Relaxed structures from a DFT study of these cases:
- a 2-atom Ir cluster on hydroxylated α-Al2O3(0001), with 15.3 bridging OH per nm²
- a single Ir adatom on hydroxylated α-Al2O3(0001), with 15.3 bridging OH per nm²
- a 3-atom Ir cluster on hydroxylated α-Al2O3(0001), with 15.3 bridging OH per nm²
- a 4-atom Ir cluster on hydroxylated α-Al2O3(0001), with 15.3 bridging OH per nm²
- a 5-atom Ir cluster on hydroxylated α-Al2O3(0001), with 15.3 bridging OH per nm²
- a 6-atom Ir cluster on hydroxylated α-Al2O3(0001), with 15.3 bridging OH per nm²

They can include metastable forms and reference structures, such as a clean host or a free molecule. Learned potentials proposed many of the starting structures, and made any amorphous part.

A slab (Al49H21Ir4O84, net moment 4 μB), relaxed in rev-vdW-DF2 with the first 35 atoms held:
158
Lattice="12.5758 0 0 -6.2879 10.891 0 0 0 26" pbc="T T F"
Al 0.001 0 2
Al 8.085 1.556 2
Al 3.594 3.112 2
Al -0.897 4.668 2
Al 7.187 6.224 2
Al 2.696 7.78 2
Al -1.796 9.336 2
O 11.002 0.59 2.137
O 1.299 1.069 2.137
O 3.871 1.453 2.137
O 6.511 2.146 2.137
O 9.383 2.625 2.137
O -0.621 3.009 2.137
O 2.019 3.702 2.137
O 4.892 4.181 2.137
O 7.464 4.565 2.137
O -2.472 5.258 2.137
O 0.401 5.737 2.137
O 2.972 6.121 2.137
O 5.612 6.814 2.137
O -4.091 7.293 2.137
O -1.519 7.677 2.137
O 1.121 8.369 2.137
O 3.994 8.848 2.137
O 6.565 9.233 2.137
O -3.37 9.925 2.137
O -0.498 10.404 2.137
O 2.074 10.788 2.137
Al 5.39 1.038 3.002
Al 0.899 2.594 3.002
Al 8.984 4.149 3.002
Al 4.492 5.705 3.002
Al 0.001 7.261 3.002
Al -4.49 8.817 3.002
Al 3.594 10.373 3.002
Al 2.695 0.519 3.3
Al 10.781 2.075 3.299
Al 6.289 3.632 3.299
Al 1.796 5.188 3.297
Al -2.694 6.742 3.304
Al 5.391 8.298 3.3
Al 0.9 9.852 3.299
O 4.273 0.064 4.298
O 6.786 0.558 4.299
O 9.604 0.937 4.296
O -0.218 1.621 4.3
O 2.295 2.111 4.291
O 5.108 2.487 4.298
O 7.87 3.178 4.3
O 10.38 3.667 4.302
O 0.612 4.045 4.296
O 3.371 4.736 4.287
O 5.895 5.225 4.298
O 8.7 5.6 4.306
O -1.119 6.29 4.302
O 1.397 6.78 4.294
O 4.211 7.157 4.296
O 6.971 7.847 4.304
O -3.093 8.338 4.308
O -0.281 8.713 4.298
O 2.48 9.4 4.295
O 4.995 9.891 4.297
O -4.768 10.268 4.305
Al 8.091 1.552 5.169
Al 3.585 3.114 5.165
Al -0.898 4.667 5.185
Al 7.187 6.225 5.187
Al 2.694 7.778 5.179
Al -1.79 9.337 5.176
Al -6.287 10.888 5.182
Al 5.391 1.041 5.636
Al 0.887 2.596 5.636
Al 8.984 4.147 5.644
Al 4.485 5.715 5.632
Al 0 7.256 5.64
Al 3.598 10.366 5.641
Al -4.489 8.814 5.651
O 8.36 0.115 6.476
O 11.191 0.475 6.506
O 1.108 0.965 6.501
O 3.855 1.653 6.491
O 6.716 2.062 6.497
O 9.197 2.523 6.531
O -0.629 3.228 6.506
O 2.197 3.589 6.491
O 4.689 4.075 6.463
O 7.465 4.767 6.526
O -2.29 5.145 6.512
O 0.214 5.626 6.502
O 2.967 6.343 6.495
O 5.804 6.698 6.504
O 8.305 7.179 6.517
O -1.524 7.894 6.505
O 1.305 8.257 6.496
O 3.818 8.736 6.5
O 6.571 9.452 6.513
O -3.182 9.823 6.541
O -0.692 10.294 6.504
Al 2.664 0.533 7.426
Al 6.242 3.642 7.394
Al 1.796 5.185 7.438
Al 5.396 8.288 7.449
Al 0.912 9.838 7.444
Al 10.794 2.066 7.456
Al -2.692 6.731 7.455
Al 12.555 0.01 7.783
Al 8.086 1.541 7.751
Al 3.561 3.136 7.757
Al -0.919 4.683 7.785
Al 7.169 6.231 7.799
Al 2.679 7.793 7.775
Al -1.797 9.317 7.767
H 4.932 0.646 8.508
O 5.126 2.646 8.523
O 6.914 0.444 8.563
O 9.62 1.063 8.607
O 0.625 4.189 8.623
O 6.025 5.083 8.629
O 8.715 5.748 8.643
O 4.22 7.3 8.627
O -0.265 8.866 8.638
O -4.744 10.442 8.646
O 4.18 0.022 8.737
O -0.408 1.542 8.689
O 2.451 1.998 8.658
H 0.35 2.17 8.716
O 10.514 3.553 8.677
O 3.171 4.657 8.665
H 3.928 5.284 8.702
O -1.313 6.212 8.69
O 1.53 6.666 8.654
H -0.547 6.83 8.727
O 6.77 7.757 8.7
O -2.943 8.236 8.69
H 7.536 8.373 8.745
O 2.279 9.314 8.669
O 5.141 9.771 8.677
H 3.022 9.953 8.728
O 7.765 3.077 8.838
H 8.538 3.708 8.796
H 7.031 0.3 9.535
H 5.227 2.736 9.507
H -1.708 3.274 9.537
H 0.807 4.421 9.544
H 1.886 6.404 9.518
H 4.368 7.561 9.547
H -2.559 7.945 9.534
H 5.518 9.492 9.527
H 9.755 1.191 9.558
H 2.787 1.85 9.566
H 6.149 4.838 9.563
H 8.864 5.985 9.57
H -0.071 9.137 9.554
H -4.64 10.756 9.559
Ir 4.622 0.364 10.818
Ir 7.19 2.561 10.813
Ir 5.059 2.449 11.876
Ir 6.716 0.52 11.953

A slab (Al49H21Ir4O84, net moment 2 μB), relaxed in PBEsol with the first 35 atoms held:
158
Lattice="12.5758 0 0 -6.2879 10.891 0 0 0 26" pbc="T T F"
Al 0.001 0 2
Al 8.085 1.556 2
Al 3.594 3.112 2
Al -0.897 4.668 2
Al 7.187 6.224 2
Al 2.696 7.78 2
Al -1.796 9.336 2
O 11.002 0.59 2.137
O 1.299 1.069 2.137
O 3.871 1.453 2.137
O 6.511 2.146 2.137
O 9.383 2.625 2.137
O -0.621 3.009 2.137
O 2.019 3.702 2.137
O 4.892 4.181 2.137
O 7.464 4.565 2.137
O -2.472 5.258 2.137
O 0.401 5.737 2.137
O 2.972 6.121 2.137
O 5.612 6.814 2.137
O -4.091 7.293 2.137
O -1.519 7.677 2.137
O 1.121 8.369 2.137
O 3.994 8.848 2.137
O 6.565 9.233 2.137
O -3.37 9.925 2.137
O -0.498 10.404 2.137
O 2.074 10.788 2.137
Al 5.39 1.038 3.002
Al 0.899 2.594 3.002
Al 8.984 4.149 3.002
Al 4.492 5.705 3.002
Al 0.001 7.261 3.002
Al -4.49 8.817 3.002
Al 3.594 10.373 3.002
Al 2.694 0.521 3.29
Al 10.779 2.076 3.292
Al 6.29 3.632 3.295
Al 1.797 5.188 3.295
Al -2.695 6.74 3.293
Al 5.389 8.296 3.294
Al 0.902 9.854 3.291
O 4.275 0.069 4.286
O 6.79 0.558 4.286
O 9.601 0.93 4.285
O -0.218 1.623 4.285
O 2.297 2.112 4.289
O 5.109 2.488 4.288
O 7.869 3.179 4.291
O 10.381 3.671 4.287
O 0.616 4.045 4.288
O 3.377 4.735 4.29
O 5.889 5.225 4.296
O 8.701 5.601 4.29
O -1.117 6.293 4.291
O 1.396 6.781 4.288
O 4.213 7.154 4.293
O 6.969 7.845 4.294
O -3.098 8.34 4.29
O -0.281 8.713 4.285
O 2.478 9.399 4.291
O 4.989 9.887 4.285
O -4.775 10.265 4.289
Al -1.792 9.336 5.142
Al 8.095 1.555 5.167
Al 3.595 3.117 5.168
Al -0.901 4.668 5.171
Al 7.189 6.22 5.178
Al 2.697 7.773 5.171
Al 6.281 10.887 5.151
Al 5.404 1.042 5.611
Al 0.889 2.603 5.619
Al 8.983 4.15 5.629
Al 4.491 5.704 5.637
Al -0.003 7.258 5.626
Al -4.502 8.81 5.621
Al 3.587 10.364 5.626
O 8.363 0.12 6.481
O 11.184 0.475 6.473
O 1.1 0.953 6.467
O 3.878 1.672 6.473
O 6.703 2.029 6.485
O 9.205 2.517 6.484
O -0.625 3.236 6.479
O 2.205 3.582 6.485
O 4.705 4.065 6.493
O 7.464 4.786 6.49
O -2.292 5.15 6.49
O 0.211 5.63 6.483
O 2.963 6.34 6.481
O 5.8 6.699 6.511
O 8.293 7.187 6.493
O -1.536 7.908 6.469
O 1.298 8.259 6.487
O 3.805 8.736 6.491
O 6.554 9.443 6.49
O -3.186 9.848 6.486
O -0.676 10.302 6.478
Al 2.683 0.567 7.342
Al 10.792 2.076 7.415
Al 6.294 3.614 7.419
Al 1.793 5.18 7.419
Al -2.705 6.747 7.43
Al 5.372 8.279 7.444
Al 0.916 9.855 7.429
Al 12.533 0.003 7.722
Al -1.769 9.345 7.701
Al 8.079 1.572 7.754
Al 3.566 3.131 7.77
Al -0.926 4.703 7.76
Al 7.164 6.22 7.774
Al 2.652 7.793 7.759
H -4.385 9.457 8.42
O 6.941 0.442 8.64
H 4.881 0.759 8.573
O 9.625 1.082 8.593
O -0.396 1.523 8.637
O 2.418 1.959 8.587
O 5.114 2.588 8.579
O -2.043 3.548 8.645
O 0.617 4.195 8.595
O 6.022 5.066 8.639
O 8.713 5.776 8.617
O -1.341 6.239 8.646
O 1.518 6.658 8.634
O 4.179 7.292 8.603
O -3.014 8.318 8.567
O -0.27 8.857 8.59
O 5.128 9.776 8.636
O -4.737 10.382 8.598
O 4.191 0.032 8.659
H 0.376 2.138 8.667
O 7.671 3.093 8.659
H 8.435 3.718 8.683
O 3.163 4.65 8.666
H 3.925 5.279 8.688
H -0.589 6.875 8.699
O 6.693 7.701 8.688
O 2.281 9.33 8.657
H 3.05 9.949 8.663
H 7.183 8.192 9.383
H 7.324 0.131 9.477
H 9.79 1.348 9.509
H 2.615 1.638 9.499
H 5.269 2.752 9.522
H -1.623 3.254 9.471
H 0.801 4.44 9.512
H 6.407 4.763 9.477
H 8.936 6.006 9.53
H 1.912 6.375 9.475
H 4.374 7.525 9.521
H -2.849 8.3 9.535
H -0.245 9.117 9.53
H 5.421 9.594 9.547
Ir -4.619 10.301 10.718
Ir -2.338 10.64 10.755
Ir -4.616 10.029 12.984
Ir -2.346 10.361 13.021

A slab (Al49H21Ir4O84, net moment 2 μB), relaxed in rev-vdW-DF2 with the first 35 atoms held:
158
Lattice="12.5758 0 0 -6.2879 10.891 0 0 0 26" pbc="T T F"
Al 0.001 0 2
Al 8.085 1.556 2
Al 3.594 3.112 2
Al -0.897 4.668 2
Al 7.187 6.224 2
Al 2.696 7.78 2
Al -1.796 9.336 2
O 11.002 0.59 2.137
O 1.299 1.069 2.137
O 3.871 1.453 2.137
O 6.511 2.146 2.137
O 9.383 2.625 2.137
O -0.621 3.009 2.137
O 2.019 3.702 2.137
O 4.892 4.181 2.137
O 7.464 4.565 2.137
O -2.472 5.258 2.137
O 0.401 5.737 2.137
O 2.972 6.121 2.137
O 5.612 6.814 2.137
O -4.091 7.293 2.137
O -1.519 7.677 2.137
O 1.121 8.369 2.137
O 3.994 8.848 2.137
O 6.565 9.233 2.137
O -3.37 9.925 2.137
O -0.498 10.404 2.137
O 2.074 10.788 2.137
Al 5.39 1.038 3.002
Al 0.899 2.594 3.002
Al 8.984 4.149 3.002
Al 4.492 5.705 3.002
Al 0.001 7.261 3.002
Al -4.49 8.817 3.002
Al 3.594 10.373 3.002
Al 2.695 0.521 3.299
Al 10.779 2.076 3.3
Al 6.289 3.631 3.302
Al 1.797 5.186 3.302
Al -2.694 6.74 3.301
Al 5.389 8.297 3.301
Al 0.9 9.854 3.299
O 4.274 0.066 4.297
O 6.79 0.558 4.296
O 9.598 0.933 4.296
O -0.218 1.622 4.296
O 2.298 2.111 4.3
O 5.107 2.49 4.299
O 7.867 3.18 4.3
O 10.382 3.67 4.297
O 0.615 4.046 4.297
O 3.376 4.734 4.301
O 5.891 5.225 4.303
O 8.701 5.603 4.298
O -1.116 6.29 4.3
O 1.4 6.78 4.298
O 4.211 7.156 4.302
O 6.967 7.845 4.303
O -3.095 8.339 4.3
O -0.28 8.714 4.294
O 2.478 9.4 4.3
O 4.991 9.889 4.294
O -4.774 10.266 4.3
Al 8.089 1.558 5.182
Al 3.594 3.114 5.185
Al -0.899 4.667 5.185
Al 7.189 6.221 5.183
Al 2.697 7.775 5.18
Al -1.792 9.335 5.162
Al 6.282 10.888 5.167
Al 5.399 1.042 5.631
Al 0.892 2.6 5.639
Al 8.983 4.152 5.645
Al 4.49 5.702 5.649
Al 0 7.256 5.641
Al -4.498 8.812 5.639
Al 3.586 10.371 5.639
O 8.359 0.12 6.503
O 11.182 0.481 6.493
O 1.105 0.953 6.494
O 3.874 1.665 6.498
O 6.698 2.036 6.504
O 9.202 2.519 6.504
O -0.626 3.232 6.5
O 2.206 3.587 6.504
O 4.706 4.069 6.512
O 7.46 4.786 6.508
O -2.291 5.151 6.51
O 0.217 5.629 6.505
O 2.971 6.342 6.509
O 5.793 6.704 6.527
O 8.296 7.184 6.506
O -1.53 7.899 6.489
O 1.303 8.26 6.502
O 3.809 8.742 6.508
O 6.554 9.446 6.508
O -3.188 9.834 6.515
O -0.677 10.299 6.5
Al 2.687 0.544 7.393
Al 10.785 2.077 7.441
Al 6.287 3.624 7.449
Al 1.798 5.179 7.448
Al -2.697 6.746 7.459
Al 5.371 8.29 7.456
Al 0.915 9.853 7.451
Al 12.536 0.016 7.75
Al -1.774 9.329 7.737
Al 8.071 1.578 7.778
Al 3.564 3.124 7.797
Al -0.921 4.695 7.785
Al 7.175 6.226 7.779
Al 2.659 7.793 7.775
H 4.923 0.677 8.592
O 9.612 1.085 8.624
O 2.419 1.961 8.617
O 5.117 2.626 8.612
O 0.622 4.192 8.624
O 8.713 5.769 8.644
O 6.806 7.792 8.63
O -2.972 8.285 8.616
O -0.258 8.857 8.613
H -4.581 9.418 8.551
O 4.185 0.013 8.688
O 6.919 0.453 8.657
O -0.407 1.529 8.669
H 0.359 2.147 8.717
O 7.67 3.101 8.689
O -2.053 3.554 8.67
H 8.435 3.719 8.723
O 3.165 4.646 8.698
O 6.032 5.108 8.682
O -1.329 6.223 8.683
O 1.525 6.665 8.663
H -0.575 6.851 8.74
O 4.193 7.327 8.668
O 2.283 9.329 8.683
O 5.124 9.79 8.664
H 3.037 9.96 8.702
O -4.762 10.394 8.661
H 3.93 5.26 8.755
H 7.233 0.192 9.538
H 9.777 1.327 9.547
H 2.592 1.685 9.547
H -1.675 3.281 9.522
H 6.404 4.781 9.518
H 1.883 6.397 9.524
H 5.254 2.742 9.564
H 0.802 4.404 9.551
H 8.932 5.993 9.559
H 4.238 7.689 9.565
H 6.733 7.852 9.597
H -2.787 8.195 9.569
H -0.186 9.074 9.558
H 5.414 9.674 9.586
Ir -4.636 10.493 10.827
Ir -2.326 10.726 10.841
Ir -4.643 10.414 13.121
Ir -2.341 10.642 13.136

A slab (Al49H21Ir5O84, net moment 5 μB), relaxed in r2SCAN+rVV10 with the first 35 atoms held:
159
Lattice="12.5758 0 0 -6.2879 10.891 0 0 0 26" pbc="T T F"
Al 0.001 0 2
Al 8.085 1.556 2
Al 3.594 3.112 2
Al -0.897 4.668 2
Al 7.187 6.224 2
Al 2.696 7.78 2
Al -1.796 9.336 2
O 11.002 0.59 2.137
O 1.299 1.069 2.137
O 3.871 1.453 2.137
O 6.511 2.146 2.137
O 9.383 2.625 2.137
O -0.621 3.009 2.137
O 2.019 3.702 2.137
O 4.892 4.181 2.137
O 7.464 4.565 2.137
O -2.472 5.258 2.137
O 0.401 5.737 2.137
O 2.972 6.121 2.137
O 5.612 6.814 2.137
O -4.091 7.293 2.137
O -1.519 7.677 2.137
O 1.121 8.369 2.137
O 3.994 8.848 2.137
O 6.565 9.233 2.137
O -3.37 9.925 2.137
O -0.498 10.404 2.137
O 2.074 10.788 2.137
Al 5.39 1.038 3.002
Al 0.899 2.594 3.002
Al 8.984 4.149 3.002
Al 4.492 5.705 3.002
Al 0.001 7.261 3.002
Al -4.49 8.817 3.002
Al 3.594 10.373 3.002
Al 2.694 0.519 3.281
Al 10.783 2.074 3.28
Al 6.288 3.629 3.277
Al 1.797 5.187 3.281
Al -2.691 6.743 3.28
Al 5.389 8.302 3.278
Al 0.898 9.853 3.278
O 4.275 0.066 4.282
O 6.787 0.558 4.273
O 9.599 0.934 4.277
O -0.213 1.621 4.281
O 2.299 2.113 4.28
O 5.106 2.491 4.281
O 7.867 3.178 4.286
O 10.382 3.671 4.278
O 0.618 4.043 4.278
O 3.381 4.734 4.282
O 5.892 5.231 4.279
O 8.697 5.595 4.28
O -1.114 6.288 4.278
O 1.399 6.783 4.273
O 4.212 7.156 4.282
O 6.966 7.847 4.278
O -3.094 8.338 4.277
O -0.285 8.711 4.276
O 2.478 9.403 4.275
O 4.993 9.896 4.277
O -4.776 10.267 4.28
Al 8.088 1.547 5.148
Al 7.186 6.232 5.128
Al 2.69 7.782 5.147
Al 0.002 0.001 5.16
Al 3.591 3.11 5.155
Al -0.891 4.666 5.155
Al -1.795 9.33 5.158
Al 5.377 1.022 5.604
Al 0.9 2.591 5.62
Al 8.995 4.146 5.607
Al 4.484 5.718 5.612
Al -0.002 7.261 5.613
Al -4.487 8.825 5.613
Al 3.592 10.379 5.611
O 8.307 7.177 6.447
O 3.8 8.745 6.449
O 8.36 0.124 6.46
O 11.19 0.477 6.467
O 1.119 0.959 6.473
O 3.882 1.689 6.474
O 6.694 2.013 6.452
O 9.195 2.518 6.467
O -0.621 3.232 6.462
O 2.213 3.593 6.468
O 4.72 4.096 6.469
O 7.441 4.778 6.469
O -2.284 5.147 6.46
O 0.219 5.63 6.46
O 2.966 6.347 6.458
O 5.8 6.697 6.497
O -1.521 7.902 6.461
O 1.304 8.261 6.457
O 6.561 9.445 6.463
O -3.181 9.819 6.466
O -0.681 10.296 6.463
Al 6.287 3.572 7.301
Al 2.704 0.522 7.414
Al 10.789 2.073 7.399
Al 1.795 5.189 7.4
Al -2.663 6.746 7.405
Al 5.358 8.319 7.372
Al 0.9 9.856 7.394
Al 12.56 0.017 7.743
Al 8.073 1.574 7.729
Al 3.572 3.147 7.737
Al -0.915 4.687 7.728
Al 7.229 6.221 7.668
Al 2.663 7.798 7.714
Al -1.815 9.356 7.734
O 8.746 5.774 8.544
O 6.929 0.464 8.6
O 9.603 1.111 8.572
O -0.426 1.541 8.628
O 2.46 2.005 8.612
O 5.142 2.764 8.574
O 7.652 3.147 8.581
O 10.518 3.561 8.592
H 8.439 3.723 8.586
O 0.622 4.209 8.566
O 3.158 4.662 8.627
O -1.302 6.213 8.616
O 1.545 6.674 8.606
O 4.214 7.343 8.571
O 6.826 7.782 8.58
O -2.962 8.233 8.586
O -0.27 8.887 8.561
O 2.272 9.324 8.61
O 5.147 9.768 8.595
O -4.759 10.427 8.566
O -2.208 10.88 8.629
H 4.848 0.582 8.671
H 0.322 2.159 8.671
H 3.874 5.307 8.726
H -0.546 6.821 8.657
H 7.556 8.435 8.655
H 3.029 9.931 8.652
O 6.164 5.276 8.876
H 6.699 4.638 9.377
H 7.264 0.194 9.459
H 9.801 1.283 9.492
H 2.786 1.733 9.472
H 5.277 3.053 9.479
H -1.74 3.316 9.464
H 0.797 4.441 9.478
H 8.836 5.969 9.485
H 1.898 6.437 9.468
H 4.212 7.636 9.507
H -2.732 7.993 9.489
H -0.092 9.06 9.484
H 5.4 9.529 9.501
H -4.629 10.543 9.51
Ir 6.273 6.867 10.409
Ir 6.547 8.791 11.967
Ir 4.52 7.592 12.154
Ir 7.798 6.816 12.364
Ir 5.76 5.617 12.496

A slab (Al49H21Ir5O84, net moment 3 μB), relaxed in r2SCAN+rVV10 with the first 35 atoms held:
159
Lattice="12.5758 0 0 -6.2879 10.891 0 0 0 26" pbc="T T F"
Al 0.001 0 2
Al 8.085 1.556 2
Al 3.594 3.112 2
Al -0.897 4.668 2
Al 7.187 6.224 2
Al 2.696 7.78 2
Al -1.796 9.336 2
O 11.002 0.59 2.137
O 1.299 1.069 2.137
O 3.871 1.453 2.137
O 6.511 2.146 2.137
O 9.383 2.625 2.137
O -0.621 3.009 2.137
O 2.019 3.702 2.137
O 4.892 4.181 2.137
O 7.464 4.565 2.137
O -2.472 5.258 2.137
O 0.401 5.737 2.137
O 2.972 6.121 2.137
O 5.612 6.814 2.137
O -4.091 7.293 2.137
O -1.519 7.677 2.137
O 1.121 8.369 2.137
O 3.994 8.848 2.137
O 6.565 9.233 2.137
O -3.37 9.925 2.137
O -0.498 10.404 2.137
O 2.074 10.788 2.137
Al 5.39 1.038 3.002
Al 0.899 2.594 3.002
Al 8.984 4.149 3.002
Al 4.492 5.705 3.002
Al 0.001 7.261 3.002
Al -4.49 8.817 3.002
Al 3.594 10.373 3.002
Al 2.693 0.521 3.279
Al 10.78 2.075 3.281
Al 6.289 3.632 3.281
Al 1.797 5.186 3.283
Al -2.695 6.74 3.281
Al 5.392 8.297 3.284
Al 0.902 9.854 3.276
O 4.269 0.067 4.269
O 6.789 0.557 4.271
O 9.598 0.93 4.277
O -0.219 1.621 4.278
O 2.297 2.115 4.28
O 5.098 2.487 4.279
O 7.872 3.179 4.273
O 10.383 3.67 4.276
O 0.615 4.045 4.28
O 3.378 4.735 4.284
O 5.891 5.226 4.281
O 8.701 5.602 4.279
O -1.11 6.286 4.277
O 1.401 6.784 4.285
O 4.211 7.159 4.287
O 6.971 7.844 4.284
O -3.097 8.344 4.275
O -0.275 8.711 4.277
O 2.484 9.396 4.282
O 4.991 9.89 4.286
O -4.775 10.267 4.285
Al 8.086 1.558 5.141
Al -1.796 9.336 5.122
Al 12.574 0 5.158
Al 3.587 3.115 5.163
Al -0.899 4.666 5.155
Al 7.191 6.222 5.159
Al 2.702 7.776 5.155
Al 5.384 1.052 5.596
Al 0.892 2.599 5.61
Al 8.983 4.146 5.614
Al 4.497 5.698 5.62
Al 0.002 7.256 5.614
Al -4.497 8.817 5.62
Al 3.599 10.37 5.614
O 6.706 2.045 6.428
O -1.545 7.886 6.42
O -0.712 10.299 6.425
O 8.366 0.098 6.458
O 11.186 0.47 6.476
O 1.096 0.963 6.453
O 3.866 1.651 6.48
O 9.205 2.508 6.458
O -0.622 3.231 6.465
O 2.208 3.582 6.468
O 4.705 4.062 6.471
O 7.467 4.789 6.464
O -2.286 5.139 6.466
O 0.222 5.632 6.47
O 2.974 6.341 6.472
O 5.799 6.7 6.473
O 8.302 7.189 6.472
O 1.335 8.268 6.478
O 3.802 8.752 6.511
O 6.563 9.454 6.473
O -3.185 9.831 6.49
Al 0.861 9.871 7.328
Al 2.643 0.533 7.37
Al 10.786 2.065 7.402
Al 6.298 3.623 7.392
Al 1.803 5.172 7.399
Al -2.694 6.726 7.4
Al 5.407 8.292 7.412
Al 12.561 0.011 7.743
Al 8.076 1.575 7.706
Al -0.918 4.678 7.728
Al 7.169 6.237 7.736
Al 2.694 7.772 7.732
Al -1.81 9.302 7.666
Al 3.582 3.116 7.753
O -0.249 8.835 8.418
O 6.902 0.447 8.463
H 4.96 0.626 8.527
O 5.136 2.634 8.549
O 9.6 1.08 8.568
O -0.419 1.539 8.626
O 2.466 1.967 8.583
O 7.667 3.085 8.613
O 10.525 3.546 8.603
O 0.626 4.21 8.572
O 3.17 4.644 8.63
O 6.035 5.103 8.601
O 8.71 5.771 8.577
O -1.323 6.198 8.615
O 1.557 6.675 8.627
O 4.23 7.313 8.578
O 6.771 7.76 8.634
O -2.919 8.234 8.612
O 5.148 9.776 8.634
O -4.74 10.45 8.572
H 0.331 2.156 8.652
H 8.418 3.7 8.663
H 3.933 5.246 8.665
H -0.572 6.812 8.662
H 7.522 8.377 8.683
H 3.109 9.927 8.747
O -2.05 10.864 8.708
O 2.343 9.307 8.801
H 6.949 0.349 9.441
H -0.13 8.874 9.392
H 9.703 1.322 9.49
H 2.569 1.741 9.528
H 5.33 2.699 9.486
H -1.705 3.282 9.458
H 0.789 4.436 9.488
H 6.364 4.819 9.457
H 8.883 6.023 9.484
H 1.907 6.382 9.472
H 4.42 7.501 9.497
H -2.547 8.015 9.477
H 5.525 9.517 9.479
H -4.596 10.688 9.513
Ir 1.437 9.476 10.732
Ir -1.932 10.651 10.802
Ir 6.517 0.369 11.691
Ir 2.492 0.507 11.714
Ir -0.629 8.866 11.737

A slab (Al49H21Ir5O84, net moment 5 μB), relaxed in r2SCAN+rVV10 with the first 35 atoms held:
159
Lattice="12.5758 0 0 -6.2879 10.891 0 0 0 26" pbc="T T F"
Al 0.001 0 2
Al 8.085 1.556 2
Al 3.594 3.112 2
Al -0.897 4.668 2
Al 7.187 6.224 2
Al 2.696 7.78 2
Al -1.796 9.336 2
O 11.002 0.59 2.137
O 1.299 1.069 2.137
O 3.871 1.453 2.137
O 6.511 2.146 2.137
O 9.383 2.625 2.137
O -0.621 3.009 2.137
O 2.019 3.702 2.137
O 4.892 4.181 2.137
O 7.464 4.565 2.137
O -2.472 5.258 2.137
O 0.401 5.737 2.137
O 2.972 6.121 2.137
O 5.612 6.814 2.137
O -4.091 7.293 2.137
O -1.519 7.677 2.137
O 1.121 8.369 2.137
O 3.994 8.848 2.137
O 6.565 9.233 2.137
O -3.37 9.925 2.137
O -0.498 10.404 2.137
O 2.074 10.788 2.137
Al 5.39 1.038 3.002
Al 0.899 2.594 3.002
Al 8.984 4.149 3.002
Al 4.492 5.705 3.002
Al 0.001 7.261 3.002
Al -4.49 8.817 3.002
Al 3.594 10.373 3.002
Al 2.695 0.519 3.282
Al 10.782 2.075 3.281
Al 6.288 3.629 3.279
Al 1.797 5.186 3.282
Al -2.691 6.743 3.28
Al 5.389 8.302 3.278
Al 0.897 9.854 3.279
O 4.276 0.065 4.282
O 6.787 0.559 4.275
O 9.597 0.934 4.277
O -0.214 1.621 4.281
O 2.299 2.114 4.28
O 5.105 2.491 4.281
O 7.867 3.178 4.283
O 10.382 3.671 4.279
O 0.617 4.043 4.279
O 3.38 4.734 4.283
O 5.89 5.231 4.28
O 8.699 5.598 4.277
O -1.114 6.287 4.28
O 1.4 6.781 4.274
O 4.21 7.156 4.282
O 6.966 7.845 4.279
O -3.093 8.338 4.278
O -0.285 8.71 4.276
O 2.479 9.403 4.275
O 4.993 9.896 4.277
O -4.775 10.267 4.28
Al 7.189 6.228 5.124
Al 2.69 7.781 5.14
Al 0.002 0.003 5.158
Al 8.085 1.55 5.151
Al 3.591 3.109 5.157
Al -0.892 4.665 5.158
Al -1.793 9.331 5.159
Al 5.38 1.026 5.609
Al 0.899 2.592 5.621
Al 8.993 4.145 5.609
Al 4.484 5.711 5.615
Al -0.005 7.258 5.614
Al -4.484 8.825 5.612
Al 3.591 10.383 5.61
O 8.358 0.123 6.46
O 11.191 0.478 6.465
O 1.118 0.96 6.473
O 3.877 1.683 6.473
O 6.691 2.022 6.459
O 9.194 2.517 6.467
O -0.624 3.232 6.464
O 2.21 3.591 6.47
O 4.714 4.089 6.472
O 7.446 4.781 6.46
O -2.289 5.148 6.466
O 0.218 5.63 6.466
O 2.97 6.344 6.468
O 5.79 6.701 6.501
O 8.306 7.181 6.45
O -1.521 7.901 6.464
O 1.305 8.257 6.453
O 3.802 8.742 6.45
O 6.566 9.451 6.459
O -3.182 9.816 6.469
O -0.681 10.295 6.465
Al 6.281 3.592 7.334
Al 2.703 0.516 7.413
Al 10.785 2.073 7.4
Al 1.793 5.181 7.411
Al -2.668 6.746 7.411
Al 5.369 8.336 7.358
Al 0.902 9.853 7.394
Al -0.015 0.026 7.742
Al 8.068 1.574 7.731
Al 3.57 3.133 7.736
Al -0.92 4.686 7.732
Al 7.228 6.222 7.658
Al 2.66 7.785 7.697
Al -1.812 9.355 7.736
O 6.934 0.453 8.601
O 9.604 1.105 8.566
O -0.428 1.545 8.628
O 2.449 1.995 8.608
O 5.13 2.73 8.582
O 7.656 3.135 8.592
O 10.511 3.562 8.592
H 8.44 3.714 8.607
O 0.615 4.207 8.572
O 3.144 4.637 8.635
O 8.727 5.78 8.559
O -1.307 6.213 8.622
O 1.554 6.671 8.609
O 4.22 7.367 8.623
O 6.795 7.767 8.58
O -2.957 8.231 8.597
O -0.266 8.88 8.56
O 2.282 9.312 8.602
O 5.147 9.775 8.589
H 3.031 9.93 8.638
O -4.765 10.419 8.571
O -2.21 10.877 8.629
H 4.837 0.591 8.673
H 0.317 2.169 8.671
H -0.55 6.821 8.658
H 7.515 8.417 8.723
O 6.125 5.2 8.761
H 3.861 5.264 8.795
H 6.653 4.659 9.371
H 7.262 0.192 9.465
H 9.806 1.259 9.489
H 2.775 1.74 9.474
H 5.252 3.02 9.489
H -1.755 3.317 9.467
H 0.798 4.438 9.483
H 8.79 5.99 9.498
H 1.899 6.466 9.485
H 4.053 7.814 9.486
H -2.681 7.978 9.481
H -0.077 9.049 9.483
H 5.401 9.537 9.499
H -4.632 10.584 9.506
Ir 5.922 6.819 10.281
Ir 6.154 8.64 11.967
Ir 4.09 7.498 12.065
Ir 7.346 6.595 12.248
Ir 5.254 5.463 12.271
